Relaxed structures: Fm-3m TiN(100) on Amm2 La4O4Se3(100)

6 cells of TiN(100) on 2 of La4O4Se3(100), with [001] along [010]; the film is strained by +3.6% and −3.3% in the plane and +0.3% along its normal. The learned potential PET-MAD placed the film on the substrate, for up to three pairs of terminations. DFT then relaxed up to 6 Å on each side of the interface, with the rest of the substrate held and the rest of the film rigid, and the same atoms of each slab alone.

The interface (24 La, 36 N, 24 O, 18 Se and 36 Ti atoms), relaxed in r2SCAN+rVV10:
138
Lattice="4.092 0 0 0 13.1573 0 0 0 51.84" pbc="T T F"
Se 0.004 4.23 6.697
O 4.091 7.724 6.931
La 2.042 6.56 6.981
La 2.044 2.468 8.596
O 0.001 1.398 8.792
O 2.045 7.853 8.91
La 4.089 9.019 8.858
Se 4.092 4.755 9.501
Se 2.048 11.379 9.606
La 4.091 0.333 10.819
O 2.045 1.597 10.885
La 2.046 6.714 10.999
O 4.09 8.06 10.974
Se 0 4.714 12.133
Se 2.046 11.293 12.133
O 0 1.182 13.076
La 2.046 2.442 13.137
O 2.046 7.76 13.076
La 0 9.021 13.137
La 0 0 15.156
O 2.046 1.143 15.156
Se 0 4.079 15.156
La 2.046 6.578 15.156
O 0 7.721 15.156
Se 2.046 10.658 15.156
O 0 1.182 17.237
La 2.046 2.442 17.175
O 2.046 7.76 17.237
La 0 9.021 17.175
Se 0 4.714 18.18
Se 2.046 11.293 18.18
La 0 0.24 19.424
O 2.046 1.531 19.424
La 2.046 6.819 19.424
O 0 8.11 19.424
Se 0 4.714 20.667
Se 2.046 11.293 20.667
O 0 1.182 21.61
O 2.046 7.76 21.61
La 2.046 2.442 21.672
La 0 9.021 21.672
La 0 0 23.691
O 2.046 1.143 23.691
Se 0 4.079 23.691
La 2.046 6.578 23.691
O 0 7.721 23.691
Se 2.046 10.658 23.691
La 2.046 2.442 25.71
La 0 9.021 25.71
O 0 1.182 25.771
O 2.046 7.76 25.771
Se 2.046 11.268 26.639
La 0.001 0.182 27.869
O 2.047 1.409 27.879
Se 0 4.259 27.871
La 2.046 6.713 27.944
O 0 8.002 27.901
Se 2.047 11.205 29.141
La 2.048 2.677 29.905
O 2.046 7.747 29.946
O 0.001 1.229 29.982
La 0 8.868 30.129
La 0.003 13.142 31.83
Se 0.003 3.832 31.924
Se 2.048 10.516 32.015
O 2.049 0.893 32.459
Ti 2.05 1.096 34.375
Ti 0.004 3.314 34.383
N 0.004 1.002 34.493
N 2.05 3.239 34.566
N 0.004 5.476 34.615
N 2.05 7.608 34.554
N 0.004 9.79 34.627
Ti 2.05 9.804 34.604
Ti 2.05 5.413 34.668
Ti 0.004 7.63 34.71
N 2.05 12 34.681
Ti 0.004 11.891 34.783
N 2.05 1.053 36.62
N 0.004 3.236 36.623
Ti 0.004 1.095 36.656
Ti 2.05 3.183 36.672
Ti 0.004 5.385 36.706
N 2.05 5.411 36.666
N 0.004 7.602 36.692
Ti 2.05 7.63 36.717
Ti 0.004 9.778 36.74
N 2.05 9.818 36.687
N 0.004 12.015 36.73
Ti 2.05 12.084 36.728
N 0.004 1.057 38.821
Ti 2.05 1.077 38.779
Ti 0.004 3.234 38.785
N 2.05 3.233 38.824
N 0.004 5.424 38.837
Ti 2.05 5.395 38.766
Ti 0.004 7.621 38.781
N 2.05 7.617 38.841
Ti 2.05 9.826 38.788
Ti 0.004 12.019 38.789
N 0.004 9.816 38.856
N 2.05 12.022 38.852
N 2.051 1.046 40.922
N 0.005 3.239 40.922
N 2.051 5.432 40.922
N 0.005 7.625 40.922
N 2.051 9.818 40.922
N 0.005 12.01 40.922
Ti 0.004 1.047 40.952
Ti 2.05 3.239 40.952
Ti 0.004 5.432 40.952
Ti 2.05 7.625 40.952
Ti 0.004 9.818 40.952
Ti 2.05 12.011 40.952
Ti 2.048 1.046 43.034
Ti 0.002 3.239 43.034
Ti 2.048 5.431 43.034
Ti 0.002 7.624 43.034
Ti 2.048 9.817 43.034
Ti 0.002 12.01 43.034
N 0.004 1.045 43.055
N 2.05 3.238 43.055
N 0.004 5.431 43.055
N 2.05 7.624 43.055
N 0.004 9.817 43.055
N 2.05 12.01 43.055
Ti 0.004 1.044 45.035
Ti 2.05 3.236 45.035
Ti 0.004 5.429 45.035
Ti 2.05 7.622 45.035
Ti 0.004 9.815 45.035
Ti 2.05 12.008 45.035
N 2.051 1.049 45.223
N 0.005 3.242 45.223
N 2.051 5.434 45.223
N 0.005 7.627 45.223
N 2.051 9.82 45.223
N 0.005 12.013 45.223

The slab of Amm2 La4O4Se3(100) alone (24 La, 24 O and 18 Se atoms), relaxed in r2SCAN+rVV10:
66
Lattice="4.092 0 0 0 13.1573 0 0 0 40.32" pbc="T T F"
Se 0.004 4.23 7.433
La 2.042 6.56 7.717
O 4.091 7.724 7.667
La 2.044 2.468 9.332
O 0.001 1.398 9.528
O 2.045 7.853 9.646
La 4.089 9.019 9.594
Se 4.092 4.755 10.237
Se 2.048 11.379 10.342
La 4.091 0.333 11.555
O 2.045 1.597 11.621
La 2.046 6.714 11.735
O 4.09 8.06 11.71
Se 0 4.714 12.869
Se 2.046 11.293 12.869
O 0 1.182 13.812
O 2.046 7.76 13.812
La 2.046 2.442 13.873
La 0 9.021 13.873
La 0 0 15.892
O 2.046 1.143 15.892
Se 0 4.079 15.892
La 2.046 6.578 15.892
O 0 7.721 15.892
Se 2.046 10.658 15.892
La 2.046 2.442 17.912
La 0 9.021 17.912
O 0 1.182 17.973
O 2.046 7.76 17.973
Se 0 4.714 18.916
Se 2.046 11.293 18.916
La 0 0.24 20.16
O 2.046 1.531 20.16
La 2.046 6.819 20.16
O 0 8.11 20.16
Se 0 4.714 21.403
Se 2.046 11.293 21.403
O 0 1.182 22.346
O 2.046 7.76 22.346
La 2.046 2.442 22.408
La 0 9.021 22.408
La 0 0 24.427
O 2.046 1.143 24.427
Se 0 4.079 24.427
La 2.046 6.578 24.427
O 0 7.721 24.427
Se 2.046 10.658 24.427
La 2.046 2.442 26.446
La 0 9.021 26.446
O 0 1.182 26.507
O 2.046 7.76 26.507
Se 2.046 11.27 27.511
Se 0 4.628 27.611
La 0 0.136 28.591
O 2.046 1.476 28.622
O 0 8.158 28.709
La 2.046 6.9 28.774
Se 0 4.81 30.081
Se 2.047 11.334 30.149
O 0 1.257 30.696
La 2.046 2.408 30.745
O 2.046 7.962 30.809
La 0 9.018 30.998
La 4.091 13.099 32.606
O 2.046 1.108 32.673
Se 2.046 10.764 32.908

The strained slab of Fm-3m TiN(100) alone (36 N and 36 Ti atoms), relaxed in r2SCAN+rVV10:
72
Lattice="4.092 0 0 0 13.1573 0 0 0 24" pbc="T T F"
N 0.008 1.029 6.657
N 2.054 3.222 6.657
N 0.008 5.415 6.656
N 2.054 7.608 6.657
N 0.008 9.8 6.657
N 2.054 11.993 6.656
Ti 2.054 1.028 6.828
Ti 0.008 3.222 6.828
Ti 2.054 5.414 6.828
Ti 0.008 7.606 6.828
Ti 2.054 9.801 6.828
Ti 0.008 11.993 6.828
Ti 0.008 1.03 8.841
N 2.054 1.028 8.812
N 0.008 3.222 8.812
Ti 2.054 3.221 8.842
Ti 0.007 5.415 8.842
N 2.054 5.414 8.812
N 0.008 7.608 8.812
Ti 2.054 7.608 8.841
Ti 0.008 9.801 8.842
N 2.054 9.8 8.812
N 0.008 11.994 8.812
Ti 2.054 11.993 8.841
Ti 2.054 1.028 10.902
Ti 0.008 3.222 10.902
Ti 2.053 5.413 10.902
Ti 0.008 7.607 10.903
Ti 2.054 9.801 10.902
Ti 0.008 11.992 10.902
N 0.008 1.029 10.966
N 2.054 3.221 10.966
N 0.008 5.415 10.966
N 2.054 7.608 10.965
N 0.008 9.799 10.966
N 2.054 11.994 10.966
N 2.054 1.03 13.045
N 0.008 3.222 13.045
N 2.054 5.415 13.045
N 0.008 7.608 13.045
N 2.054 9.801 13.045
N 0.008 11.994 13.045
Ti 0.007 1.03 13.074
Ti 2.054 3.223 13.074
Ti 0.007 5.416 13.074
Ti 2.054 7.609 13.074
Ti 0.007 9.802 13.074
Ti 2.054 11.995 13.074
N 0.007 1.029 15.177
Ti 2.052 1.029 15.156
Ti 0.006 3.222 15.156
N 2.053 3.222 15.177
N 0.007 5.415 15.177
Ti 2.052 5.415 15.156
Ti 0.006 7.608 15.156
N 2.053 7.607 15.177
N 0.007 9.8 15.177
Ti 2.052 9.801 15.156
Ti 0.006 11.994 15.156
N 2.053 11.993 15.177
Ti 0.008 1.027 17.158
Ti 2.054 3.22 17.158
Ti 0.008 5.413 17.158
Ti 2.054 7.606 17.158
Ti 0.008 9.799 17.158
Ti 2.054 11.992 17.158
N 2.055 1.032 17.345
N 0.009 3.225 17.345
N 2.055 5.418 17.345
N 0.009 7.611 17.345
N 2.055 9.804 17.345
N 0.009 11.997 17.345
